Relaxed point defects in Al17O21N3 (P1)

Each is one defect in a periodic cell, named by the atoms that it adds and removes. Nearby atoms may have rearranged, and its site needn't be the most stable one. Unless it was free, the lattice is the bulk crystal's, which may come from another functional.

Cu in place of one Al atom (Al33CuN6O42, charge -2), loosely relaxed in r2SCAN:
82
Lattice="2.8381 -3.8657 -8.3717 5.5998 -7.9232 0.0009 -5.7124 -7.9225 -0.0019" pbc="T T T"
O 2.806 -17.726 -8.359
Al 2.783 -11.774 -8.365
O 5.629 -9.891 -8.351
O 2.848 -9.809 -8.324
O 2.86 -5.803 -8.322
O 2.812 -13.748 -8.246
O -0.034 -13.621 -8.203
O 5.626 -13.598 -8.225
Al 1.343 -13.864 -7.002
Al 4.26 -13.865 -7.011
O -1.556 -11.84 -6.979
O 7.16 -11.838 -6.954
Al -0.029 -10.882 -6.997
Al 5.626 -10.898 -6.954
Al 1.434 -5.926 -7.017
Al 4.279 -5.946 -7.009
Al 2.803 -16.699 -6.875
O 1.51 -11.878 -6.928
O 4.08 -11.889 -6.923
O 1.41 -7.756 -6.896
O 1.38 -15.678 -6.839
O 4.227 -15.677 -6.792
Al 2.861 -8.735 -6.818
O 4.308 -7.759 -6.81
O 2.871 -5.723 -5.844
O -0.035 -13.828 -5.657
O 0.006 -5.908 -5.671
Al -0.011 -15.825 -5.575
O 2.816 -13.736 -5.642
Al 0.069 -7.907 -5.609
Al 2.781 -11.865 -5.479
O -2.795 -9.919 -5.473
O -0.097 -9.861 -5.535
O 2.874 -9.942 -5.466
O 5.638 -9.86 -5.503
Al 2.831 -3.957 -5.497
O -1.492 -11.77 -4.189
O 4.183 -11.79 -4.181
O 4.45 -8.061 -4.191
O -1.417 -7.967 -4.156
N 1.273 -15.899 -4.129
Al 2.72 -14.835 -4.145
Al -0.002 -12.809 -4.124
N 1.493 -11.759 -4.138
Al -4.255 -9.868 -4.127
Al -1.435 -9.867 -4.139
Al 1.38 -9.866 -4.122
Al 4.246 -9.858 -4.137
N 1.159 -8.064 -4.144
Cu 2.704 -6.943 -4.129
Al 0.138 -4.924 -4.118
N 1.567 -3.826 -4.133
Al -0.086 -15.765 -2.793
O -2.813 -9.928 -2.787
O -0.093 -9.88 -2.814
O 2.852 -9.939 -2.795
O 5.622 -9.86 -2.83
Al -0.017 -7.852 -2.765
O -0.021 -13.854 -2.651
O 2.768 -13.759 -2.652
Al 2.727 -11.831 -2.659
O 0.002 -5.94 -2.626
Al 2.768 -3.916 -2.622
O 2.803 -5.725 -2.468
O -1.444 -4.045 -1.49
O -1.473 -11.936 -1.442
O 1.373 -11.934 -1.399
Al -0.063 -10.935 -1.374
Al 2.858 -8.767 -1.38
N -1.3 -7.812 -1.368
N 4.369 -7.791 -1.381
O 1.391 -3.976 -1.363
Al -0.04 -3.005 -1.4
Al 1.374 -13.767 -1.282
Al -2.802 -8.815 -1.338
O -4.331 -7.814 -1.331
O 1.304 -7.818 -1.296
Al -1.451 -5.9 -1.284
Al 4.166 -5.89 -1.274
Al 1.452 -5.811 -1.236
O -2.856 -6.022 -0.056
Al -0.112 -15.837 -0.013

Cu in place of one Al atom (Al33CuN6O42, atomic moments summing to 1.7 μB), loosely relaxed in r2SCAN:
82
Lattice="2.8381 -3.8657 -8.3717 5.5998 -7.9232 0.0009 -5.7124 -7.9225 -0.0019" pbc="T T T"
O 2.789 -17.737 -8.367
Al 2.777 -11.785 -8.368
O 2.806 -13.742 -8.262
O 2.848 -9.819 -8.346
O 2.85 -5.819 -8.275
O -0.045 -13.624 -8.205
O 5.626 -13.63 -8.201
Al 1.334 -13.868 -7.013
Al 4.243 -13.866 -7.015
O -1.564 -11.848 -6.952
Al -0.028 -10.878 -6.979
Al 5.629 -10.888 -6.964
Al 1.422 -5.922 -6.997
Al 4.289 -5.949 -7.004
Al 2.779 -16.702 -6.896
O 1.364 -15.679 -6.856
O 1.507 -11.878 -6.927
O 4.086 -11.892 -6.935
O 7.158 -11.858 -6.937
Al 2.873 -8.774 -6.857
O 4.202 -15.681 -6.813
O 1.427 -7.766 -6.777
O 4.286 -7.761 -6.798
O 2.875 -5.747 -5.752
O -0.048 -13.839 -5.652
O 2.822 -13.746 -5.652
Al -0.01 -15.824 -5.6
Al -0.014 -7.894 -5.64
O 0.016 -5.939 -5.632
Al 2.781 -11.881 -5.491
O -2.779 -9.902 -5.472
O 2.865 -9.939 -5.466
O -0.038 -9.804 -5.5
O 5.623 -9.846 -5.506
Al 2.837 -3.929 -5.497
O -1.476 -11.755 -4.193
O 4.171 -11.784 -4.182
O 4.374 -8.043 -4.189
O -1.335 -7.942 -4.171
N 1.253 -15.893 -4.134
Al 2.718 -14.83 -4.148
Al 0.007 -12.819 -4.123
N 1.502 -11.789 -4.142
Al -4.257 -9.86 -4.131
Al -1.431 -9.867 -4.139
Al 1.414 -9.935 -4.145
Al 4.248 -9.877 -4.138
N 1.334 -8.031 -4.124
Cu 2.752 -6.892 -4.132
Al 0.103 -4.872 -4.113
N 1.57 -3.821 -4.136
O -0.029 -9.802 -2.854
Al -0.083 -15.774 -2.772
O -2.797 -9.909 -2.799
O 2.839 -9.934 -2.803
O 5.613 -9.85 -2.832
O -0.042 -13.867 -2.653
Al 2.728 -11.843 -2.653
Al -0.065 -7.831 -2.727
O 0.027 -5.955 -2.658
O 2.77 -13.768 -2.648
Al 2.767 -3.893 -2.626
O 2.798 -5.751 -2.539
O -1.473 -11.935 -1.483
O -1.433 -4.049 -1.484
O 1.364 -11.933 -1.411
Al -0.061 -10.92 -1.397
N -1.319 -7.806 -1.359
N 4.351 -7.805 -1.382
O 1.398 -3.982 -1.377
Al -0.032 -2.998 -1.39
Al 1.367 -13.766 -1.275
Al -2.818 -8.814 -1.329
Al 2.863 -8.81 -1.343
O -4.345 -7.818 -1.321
O 1.306 -7.832 -1.349
Al -1.472 -5.898 -1.272
Al 4.176 -5.895 -1.281
Al 1.444 -5.809 -1.245
Al 5.591 -7.917 -0.006
O -2.867 -6.015 -0.036
O 2.785 -6.029 -0.01

Cu in place of one Al atom (Al33CuN6O42, charge +2, atomic moments summing to 1.7 μB), loosely relaxed in r2SCAN:
82
Lattice="2.8381 -3.8657 -8.3717 5.5998 -7.9232 0.0009 -5.7124 -7.9225 -0.0019" pbc="T T T"
O -0.063 -9.85 -8.367
O 2.794 -13.717 -8.281
Al 2.767 -11.78 -8.333
O 5.61 -9.869 -8.331
O 2.826 -9.823 -8.328
O 2.829 -5.807 -8.304
O -0.073 -13.651 -8.214
O 5.612 -13.638 -8.212
Al 4.216 -13.847 -7.05
Al 1.316 -13.865 -7.044
O -1.559 -11.801 -6.971
Al -0.015 -10.874 -6.962
Al 5.602 -10.893 -6.952
Al 4.274 -5.967 -7.03
Al 1.41 -5.914 -7.036
Al 2.743 -16.715 -6.941
O 1.356 -15.681 -6.907
O 4.136 -15.673 -6.906
O 1.488 -11.9 -6.913
O 4.076 -11.911 -6.927
O 7.136 -11.819 -6.94
Al 2.858 -8.794 -6.821
O 4.266 -7.781 -6.753
O 1.429 -7.768 -6.732
O 2.856 -5.677 -5.882
Al -0.112 -7.903 -5.83
Al 0.034 -15.837 -5.703
O -0.072 -13.867 -5.667
O 2.808 -13.787 -5.665
Al -2.847 -11.783 -5.561
O 0.015 -5.991 -5.643
Al 2.755 -11.941 -5.492
O 2.853 -10.023 -5.473
O -2.776 -9.857 -5.466
O 5.594 -9.844 -5.474
O 0.063 -9.72 -5.467
N 1.156 -15.887 -4.154
Al 2.679 -14.831 -4.152
O 4.169 -11.858 -4.191
O -1.442 -11.711 -4.238
O -1.229 -7.922 -4.191
Al -0.015 -12.844 -4.135
N 1.493 -11.839 -4.134
Al 1.489 -10.002 -4.134
Al 4.252 -10.022 -4.13
Al -4.264 -9.864 -4.13
Al -1.395 -9.856 -4.147
O 3.982 -8.178 -4.119
N 2.625 -7.929 -4.098
Cu 2.494 -6.105 -4.13
Al 0.084 -4.912 -4.127
N 1.612 -3.885 -4.131
O 5.595 -9.856 -2.854
O 0.074 -9.696 -2.895
O 2.838 -10.03 -2.774
O -2.793 -9.871 -2.816
Al -0.079 -15.768 -2.709
O -0.079 -13.879 -2.658
O 0.091 -6.03 -2.708
O 2.755 -13.811 -2.631
Al 2.705 -11.902 -2.636
Al -0.168 -7.837 -2.599
Al -2.951 -11.747 -2.525
O 2.79 -5.671 -2.387
O -1.445 -11.871 -1.482
O -1.435 -4.094 -1.498
O 1.359 -11.952 -1.406
Al -0.019 -10.893 -1.404
Al 2.842 -8.819 -1.358
O 1.279 -7.837 -1.362
N 4.324 -7.807 -1.384
Al -0.079 -2.993 -1.388
Al 1.341 -13.773 -1.262
Al -2.856 -8.817 -1.304
O -4.364 -7.818 -1.326
N -1.377 -7.795 -1.29
O 1.359 -3.946 -1.345
Al -1.538 -13.804 -1.247
Al -1.52 -5.896 -1.203
Al 1.431 -5.777 -1.178
O -0.075 -13.883 -0.01
Al 5.564 -7.917 -0.007

Cu in place of one Al atom (Al33CuN6O42, charge +4), loosely relaxed in r2SCAN:
82
Lattice="2.8381 -3.8657 -8.3717 5.5998 -7.9232 0.0009 -5.7124 -7.9225 -0.0019" pbc="T T T"
O 5.625 -9.893 -8.368
O -0.058 -9.838 -8.357
O 2.798 -13.71 -8.288
Al 2.766 -11.784 -8.332
O 2.825 -9.822 -8.323
O 2.83 -5.818 -8.289
O -0.065 -13.681 -8.218
O 5.607 -13.644 -8.211
Al 1.334 -13.863 -7.055
Al 4.206 -13.86 -7.053
Al 2.764 -16.728 -6.964
O 1.386 -15.688 -6.953
O -1.55 -11.823 -6.984
O 7.137 -11.816 -6.966
Al -0.009 -10.885 -6.972
Al 5.597 -10.889 -6.962
Al 4.293 -5.991 -7.029
Al 1.39 -5.922 -7.041
O 4.15 -15.688 -6.92
O 1.495 -11.897 -6.907
O 4.072 -11.891 -6.92
Al 2.849 -8.807 -6.823
O 1.442 -7.764 -6.67
O 4.267 -7.805 -6.664
O 2.837 -5.668 -5.879
Al -0.127 -7.921 -5.82
Al 0.116 -15.845 -5.748
O -0.063 -13.889 -5.675
O 2.822 -13.798 -5.678
Al -2.822 -11.746 -5.613
O 0.006 -5.996 -5.645
Al 2.759 -11.958 -5.502
O -2.797 -9.871 -5.471
O 5.581 -9.846 -5.453
O 0.048 -9.749 -5.461
O 2.823 -9.946 -5.397
O -1.445 -11.73 -4.255
N 1.178 -15.891 -4.17
Al 2.698 -14.822 -4.155
O 4.151 -11.855 -4.188
O -1.236 -7.936 -4.193
Al -0.017 -12.874 -4.144
N 1.503 -11.906 -4.139
Al 1.391 -10.125 -4.144
Al 4.225 -10.044 -4.117
Al -4.253 -9.861 -4.138
Al -1.413 -9.868 -4.146
N 2.74 -7.62 -4.102
Cu 2.467 -5.857 -4.14
Al 0.024 -4.942 -4.131
N 1.632 -3.978 -4.136
O 3.901 -7.979 -3.972
O 5.59 -9.853 -2.873
O 0.049 -9.723 -2.897
O 2.787 -9.969 -2.83
O -2.816 -9.887 -2.817
Al 0.057 -15.761 -2.68
O -0.077 -13.897 -2.652
O 0.093 -6.041 -2.715
O 2.761 -13.818 -2.621
Al 2.701 -11.911 -2.638
Al -0.188 -7.85 -2.602
Al -2.95 -11.72 -2.461
O 2.771 -5.685 -2.398
O -1.443 -11.896 -1.481
O -1.444 -4.08 -1.507
O 1.36 -11.943 -1.412
Al -0.025 -10.899 -1.392
O 1.279 -7.84 -1.386
N 4.323 -7.84 -1.445
Al -0.085 -2.994 -1.383
Al -1.516 -13.804 -1.262
Al -2.836 -8.83 -1.292
Al 2.809 -8.845 -1.347
O -4.339 -7.832 -1.308
N -1.377 -7.796 -1.282
O 1.349 -3.958 -1.339
Al 1.36 -13.754 -1.244
Al -1.526 -5.895 -1.198
Al 1.405 -5.798 -1.18
O -0.074 -13.918 -0.024
Al 5.587 -7.938 -0.013

Cu in place of one Al atom (Al33CuN6O42, charge -4), relaxed in r2SCAN:
82
Lattice="2.8381 -3.8657 -8.3717 5.5998 -7.9232 0.0009 -5.7124 -7.9225 -0.0019" pbc="T T T"
Al 2.778 -11.776 -8.37
Al 8.396 -11.792 -8.37
O 2.835 -9.807 -8.364
O 2.767 -17.757 -8.347
O 2.797 -13.708 -8.303
O 5.587 -13.677 -8.185
O -0.085 -13.575 -8.233
O 2.852 -5.832 -8.245
O 1.404 -15.434 -6.979
Al 4.189 -13.891 -6.994
Al -1.422 -13.843 -6.99
Al 1.305 -13.727 -7.023
O 4.021 -11.943 -6.968
Al 1.384 -5.924 -6.998
O 7.16 -11.957 -6.935
O -1.573 -11.879 -6.929
O 1.463 -11.864 -6.949
Al -0.052 -10.84 -6.922
Al 2.592 -16.757 -6.786
Al 5.585 -10.732 -6.816
Al 2.886 -8.791 -6.849
O 1.437 -7.747 -6.837
O 4.285 -7.719 -6.85
O 4.133 -15.714 -6.737
O 6.742 -9.578 -6.195
Al 0.058 -15.905 -5.715
O -0.059 -13.76 -5.681
O 2.784 -13.714 -5.644
O 2.581 -9.958 -5.564
Al 0.035 -7.903 -5.593
O -0.011 -5.934 -5.644
O 2.859 -5.8 -5.641
Al -2.875 -11.837 -5.488
Al 2.774 -11.835 -5.452
O -0.038 -9.803 -5.457
O -2.539 -9.986 -5.403
Cu 4.542 -9.947 -4.799
N 1.25 -15.866 -4.162
Al 6.933 -9.867 -4.243
O 4.323 -7.714 -4.181
Al 2.716 -14.805 -4.147
Al 0.013 -12.844 -4.101
O 4.041 -12.011 -4.087
O -1.487 -11.825 -4.124
N 1.455 -11.77 -4.115
Al -1.392 -9.88 -4.077
Al 1.465 -9.844 -4.085
O -1.358 -7.919 -4.121
N 1.282 -7.937 -4.117
Al 2.778 -6.893 -4.139
Al 0.039 -4.842 -4.136
N 1.557 -3.832 -4.139
O -2.764 -9.929 -2.767
O -0.066 -9.827 -2.802
Al 5.565 -7.913 -2.821
Al -0.02 -7.829 -2.751
Al 2.739 -11.793 -2.667
O 2.666 -9.947 -2.662
O 5.773 -9.781 -2.705
Al 2.772 -3.888 -2.652
O -0.046 -13.88 -2.617
O 2.734 -13.785 -2.599
O 0.018 -5.928 -2.644
O 2.792 -5.822 -2.638
O -1.496 -11.983 -1.48
O -1.429 -4.038 -1.451
O 1.345 -11.963 -1.38
Al -0.078 -10.951 -1.371
Al -2.836 -8.787 -1.36
N -1.319 -7.788 -1.369
N 4.324 -7.833 -1.377
O 1.411 -4.02 -1.401
Al -0.012 -2.99 -1.396
Al 1.343 -13.781 -1.252
Al 2.82 -8.833 -1.305
O -4.354 -7.792 -1.292
O 1.283 -7.816 -1.327
Al -1.486 -5.889 -1.269
Al 4.162 -5.933 -1.268
Al 1.415 -5.842 -1.278
O 2.734 -6.08 -0.079
O -2.875 -6.014 -0.006

Cu in place of one Al atom (Al33CuN6O42, charge -3, atomic moments summing to 0.4 μB), loosely relaxed in r2SCAN:
82
Lattice="2.8381 -3.8657 -8.3717 5.5998 -7.9232 0.0009 -5.7124 -7.9225 -0.0019" pbc="T T T"
Al 2.791 -11.775 -8.371
O 2.813 -17.727 -8.349
O 2.817 -13.742 -8.274
O 5.63 -13.612 -8.262
O 5.645 -9.902 -8.344
O 2.858 -9.82 -8.298
O 2.869 -5.812 -8.331
O -0.028 -13.622 -8.21
Al 1.355 -13.863 -7.017
Al 4.267 -13.869 -7.029
O -1.554 -11.857 -6.979
O 7.166 -11.844 -6.968
Al -0.026 -10.897 -6.992
Al 1.437 -5.955 -7.049
Al 4.286 -5.95 -7.008
Al 2.796 -16.711 -6.851
O 1.378 -15.685 -6.864
O 1.514 -11.864 -6.946
O 4.095 -11.88 -6.928
Al 5.638 -10.899 -6.938
O 1.415 -7.783 -6.909
O 4.217 -15.691 -6.794
Al 2.873 -8.735 -6.817
O 4.324 -7.762 -6.798
O 2.87 -5.746 -5.858
O 0.06 -5.924 -5.77
O -0.031 -13.826 -5.664
O 2.772 -13.714 -5.744
Al 0.038 -15.806 -5.564
Al 0.061 -7.909 -5.608
Al 2.785 -11.86 -5.483
O -2.809 -9.968 -5.476
O -0.084 -9.889 -5.532
O 2.871 -9.921 -5.464
O 5.658 -9.834 -5.504
Al 2.777 -3.997 -5.48
O -1.512 -11.811 -4.192
O 4.151 -11.691 -4.177
O -1.389 -8.106 -4.168
O 4.5 -8.036 -4.185
N 1.367 -15.857 -4.13
Al 2.91 -14.745 -4.138
Al 0.008 -12.824 -4.124
N 1.491 -11.765 -4.14
Al -4.247 -9.875 -4.129
Al -1.427 -9.928 -4.143
Al 1.383 -9.866 -4.123
Al 4.25 -9.825 -4.135
N 1.164 -8.058 -4.147
Cu 2.733 -6.979 -4.115
Al -0.029 -5.036 -4.112
N 1.486 -3.881 -4.128
Al -0.023 -15.75 -2.793
O -2.821 -9.969 -2.787
O -0.081 -9.904 -2.822
O 2.85 -9.919 -2.798
O 5.647 -9.834 -2.828
Al -0.024 -7.844 -2.774
Al 2.735 -11.825 -2.661
O -0.017 -13.847 -2.637
O 2.723 -13.732 -2.558
Al 2.737 -3.944 -2.633
O 0.075 -5.947 -2.506
O 2.814 -5.743 -2.461
O -1.472 -11.943 -1.45
O -1.428 -4.031 -1.489
O 1.378 -11.913 -1.382
Al -0.064 -10.938 -1.38
Al -2.8 -8.826 -1.356
Al 2.869 -8.759 -1.389
N -1.304 -7.818 -1.371
N 4.391 -7.792 -1.39
Al -0.016 -3.007 -1.419
Al 1.385 -13.745 -1.251
O -4.321 -7.817 -1.315
O 1.314 -7.835 -1.287
Al -1.445 -5.895 -1.275
Al 4.178 -5.894 -1.277
O 1.415 -3.971 -1.331
Al 1.462 -5.819 -1.218
Al -5.704 -7.92 -0.011
O -2.846 -6.016 -0.027

Cu in place of one Al atom (Al33CuN6O42, charge -1, atomic moments summing to 0.9 μB), relaxed in r2SCAN:
82
Lattice="2.8381 -3.8657 -8.3717 5.5998 -7.9232 0.0009 -5.7124 -7.9225 -0.0019" pbc="T T T"
O 2.794 -17.733 -8.365
Al 2.776 -11.787 -8.368
O 5.622 -9.892 -8.367
O 2.804 -13.753 -8.252
O 2.843 -9.82 -8.34
O 2.854 -5.808 -8.308
O -0.043 -13.626 -8.205
O 5.619 -13.618 -8.212
Al 1.335 -13.868 -7.007
Al 4.249 -13.871 -7.006
O -1.565 -11.848 -6.967
O 7.155 -11.848 -6.952
Al -0.032 -10.879 -6.986
Al 5.622 -10.895 -6.96
Al 1.424 -5.926 -7.017
Al 4.278 -5.949 -7.012
Al 2.798 -16.7 -6.885
O 1.504 -11.88 -6.929
O 4.077 -11.891 -6.927
Al 2.862 -8.759 -6.856
O 1.424 -7.757 -6.866
O 1.373 -15.681 -6.848
O 4.224 -15.683 -6.793
O 4.292 -7.762 -6.802
O 2.86 -5.742 -5.804
O -0.048 -13.836 -5.654
O 0.01 -5.917 -5.656
Al -0.011 -15.828 -5.591
O 2.813 -13.741 -5.645
Al 0.06 -7.897 -5.618
Al 2.773 -11.868 -5.487
O -2.791 -9.915 -5.474
O 2.863 -9.93 -5.468
O 5.625 -9.854 -5.505
O -0.068 -9.835 -5.517
Al 2.826 -3.945 -5.503
O -1.492 -11.772 -4.194
O 4.17 -11.785 -4.184
O 4.4 -8.054 -4.19
O -1.378 -7.961 -4.161
N 1.258 -15.9 -4.135
Al 2.722 -14.842 -4.148
Al 0.007 -12.806 -4.127
N 1.495 -11.762 -4.141
Al -4.258 -9.869 -4.131
Al -1.435 -9.868 -4.141
Al 1.392 -9.879 -4.126
Al 4.242 -9.873 -4.141
N 1.219 -8.026 -4.133
Cu 2.743 -6.932 -4.13
Al 0.103 -4.897 -4.118
N 1.561 -3.833 -4.138
Al -0.084 -15.774 -2.784
O -2.812 -9.925 -2.795
O -0.072 -9.854 -2.832
O 2.843 -9.931 -2.798
O 5.613 -9.858 -2.836
O -0.041 -13.865 -2.661
O 2.761 -13.764 -2.655
Al 2.719 -11.834 -2.658
Al -0.022 -7.848 -2.748
O 0.007 -5.946 -2.641
Al 2.759 -3.911 -2.63
O 2.783 -5.76 -2.511
O -1.484 -11.947 -1.471
O -1.445 -4.049 -1.494
O 1.36 -11.938 -1.408
Al -0.073 -10.934 -1.387
Al 2.853 -8.797 -1.353
N -1.308 -7.814 -1.369
N 4.352 -7.801 -1.388
O 1.389 -3.985 -1.373
Al -0.041 -3.005 -1.399
Al 1.366 -13.771 -1.282
Al -2.81 -8.817 -1.337
O -4.341 -7.818 -1.33
O 1.305 -7.827 -1.307
Al -1.466 -5.904 -1.288
Al 4.164 -5.898 -1.278
Al 1.438 -5.816 -1.236
O -2.865 -6.025 -0.051
Al 5.591 -7.916 -0.014

Cu in place of one Al atom (Al33CuN6O42, charge +1, atomic moments summing to 1 μB), relaxed in r2SCAN:
82
Lattice="2.8381 -3.8657 -8.3717 5.5998 -7.9232 0.0009 -5.7124 -7.9225 -0.0019" pbc="T T T"
Al 2.721 -19.695 -8.367
O 2.844 -9.813 -8.362
O 2.787 -17.742 -8.347
O 2.8 -13.74 -8.254
O 2.848 -5.809 -8.257
O -0.049 -13.634 -8.208
O 5.615 -13.615 -8.194
Al -1.416 -13.873 -7.011
Al 1.342 -13.856 -7.013
Al 4.234 -13.864 -7.001
Al -0.025 -10.87 -6.971
Al 5.608 -10.875 -6.975
Al 1.397 -5.931 -7.007
Al 2.802 -16.686 -6.881
O -1.569 -11.871 -6.937
O 1.5 -11.873 -6.929
O 4.074 -11.872 -6.93
O 7.152 -11.866 -6.887
Al 2.85 -8.772 -6.888
O 1.373 -15.675 -6.846
O 4.226 -15.674 -6.783
O 4.278 -7.761 -6.793
O 1.432 -7.744 -6.848
Al -0.002 -15.804 -5.613
O -0.052 -13.834 -5.649
O 2.815 -13.727 -5.643
Al 0.057 -7.887 -5.608
O 0.012 -5.899 -5.639
O 2.873 -5.8 -5.638
Al -2.835 -11.853 -5.514
Al 2.767 -11.853 -5.492
O -2.807 -9.918 -5.463
O 2.866 -9.909 -5.47
O -0.063 -9.813 -5.504
O 5.624 -9.837 -5.485
O -1.483 -11.752 -4.205
O 4.17 -11.759 -4.185
O -1.363 -7.935 -4.167
O 4.301 -7.949 -4.17
Al 2.779 -6.934 -4.176
N 1.232 -15.852 -4.13
Al 2.725 -14.814 -4.144
Al 0.036 -12.806 -4.119
N 1.495 -11.742 -4.138
Al 1.391 -9.855 -4.132
Al 4.219 -9.852 -4.136
Al -4.26 -9.8 -4.126
Al -1.429 -9.833 -4.145
N 1.288 -7.963 -4.133
Al 0.022 -4.914 -4.099
N 1.539 -3.821 -4.142
Al -0.078 -15.75 -2.758
O -2.849 -9.861 -2.838
O 2.84 -9.914 -2.797
O -0.073 -9.828 -2.839
O 5.601 -9.82 -2.843
Al -0.02 -7.849 -2.756
Cu -2.909 -11.828 -2.702
O -0.057 -13.854 -2.643
O 2.758 -13.75 -2.645
Al 2.705 -11.819 -2.647
O 0.013 -5.949 -2.645
O 2.815 -5.879 -2.649
O -1.443 -4.038 -1.497
O -1.478 -11.965 -1.432
O 1.348 -11.927 -1.399
Al -0.072 -10.909 -1.389
N -1.316 -7.812 -1.379
N 4.334 -7.805 -1.373
O 1.368 -4.019 -1.424
Al -0.057 -2.978 -1.398
Al -1.527 -13.811 -1.268
Al 1.37 -13.754 -1.263
Al -2.82 -8.802 -1.318
Al 2.834 -8.817 -1.331
O -4.361 -7.817 -1.317
O 1.302 -7.827 -1.317
Al -1.477 -5.901 -1.279
Al 1.424 -5.854 -1.27
Al -0.071 -7.92 -0.001
O -2.871 -6.024 -0.038
O 2.78 -6.023 -0.04

Cu in place of one Al atom (Al33CuN6O42, charge +3, atomic moments summing to 0.7 μB), loosely relaxed in r2SCAN:
82
Lattice="2.8381 -3.8657 -8.3717 5.5998 -7.9232 0.0009 -5.7124 -7.9225 -0.0019" pbc="T T T"
O -0.073 -9.839 -8.36
O 2.784 -13.711 -8.281
Al 2.754 -11.78 -8.332
O 5.605 -9.879 -8.347
O 2.808 -9.82 -8.323
O 2.821 -5.814 -8.289
O -0.073 -13.662 -8.219
O 5.596 -13.631 -8.216
Al 4.202 -13.85 -7.053
Al 1.315 -13.867 -7.044
O -1.564 -11.816 -6.981
Al -0.022 -10.882 -6.971
Al 5.597 -10.892 -6.958
Al 4.279 -5.988 -7.04
Al 1.385 -5.918 -7.039
Al 2.736 -16.715 -6.945
O 1.351 -15.683 -6.915
O 4.129 -15.678 -6.911
O 1.484 -11.895 -6.906
O 4.063 -11.892 -6.921
O 7.133 -11.822 -6.939
Al 2.839 -8.788 -6.822
O 1.416 -7.763 -6.704
O 4.262 -7.797 -6.745
O 2.841 -5.685 -5.879
Al -0.132 -7.91 -5.826
Al 0.048 -15.837 -5.704
O -0.082 -13.878 -5.671
O 2.811 -13.789 -5.67
Al -2.833 -11.76 -5.598
O -0.001 -5.989 -5.645
Al 2.761 -11.946 -5.499
O -2.795 -9.869 -5.465
O 5.596 -9.858 -5.462
O 0.047 -9.737 -5.462
O 2.816 -9.958 -5.418
O -1.436 -11.719 -4.255
N 1.177 -15.887 -4.152
Al 2.685 -14.823 -4.151
O 4.159 -11.841 -4.189
O -1.235 -7.931 -4.191
Al -0.018 -12.866 -4.14
N 1.501 -11.892 -4.137
Al 1.407 -10.105 -4.144
Al 4.237 -10.005 -4.128
Al -4.258 -9.856 -4.13
Al -1.415 -9.862 -4.144
O 4.132 -8.058 -4.126
N 2.883 -7.681 -4.088
Cu 2.554 -5.903 -4.126
Al 0.047 -4.93 -4.129
N 1.644 -3.971 -4.125
O 5.599 -9.873 -2.866
O 0.054 -9.711 -2.898
O 2.796 -9.964 -2.831
O -2.811 -9.887 -2.812
Al -0.036 -15.763 -2.697
O -0.086 -13.88 -2.652
O 0.087 -6.035 -2.712
O 2.756 -13.808 -2.624
Al 2.705 -11.9 -2.638
Al -0.189 -7.839 -2.597
Al -2.958 -11.73 -2.464
O 2.772 -5.685 -2.381
O -1.449 -11.888 -1.474
O -1.448 -4.078 -1.5
O 1.357 -11.939 -1.414
Al -0.029 -10.896 -1.39
Al 2.827 -8.808 -1.359
O 1.265 -7.833 -1.37
N 4.328 -7.824 -1.397
Al -0.089 -2.989 -1.381
Al 1.34 -13.761 -1.255
Al -2.86 -8.815 -1.299
O -4.361 -7.819 -1.319
N -1.388 -7.792 -1.286
O 1.342 -3.956 -1.336
Al -1.539 -5.891 -1.196
Al 4.181 -5.897 -1.242
Al 1.403 -5.792 -1.171
O -0.078 -13.891 -0.009
Al 5.56 -7.926 -0.013
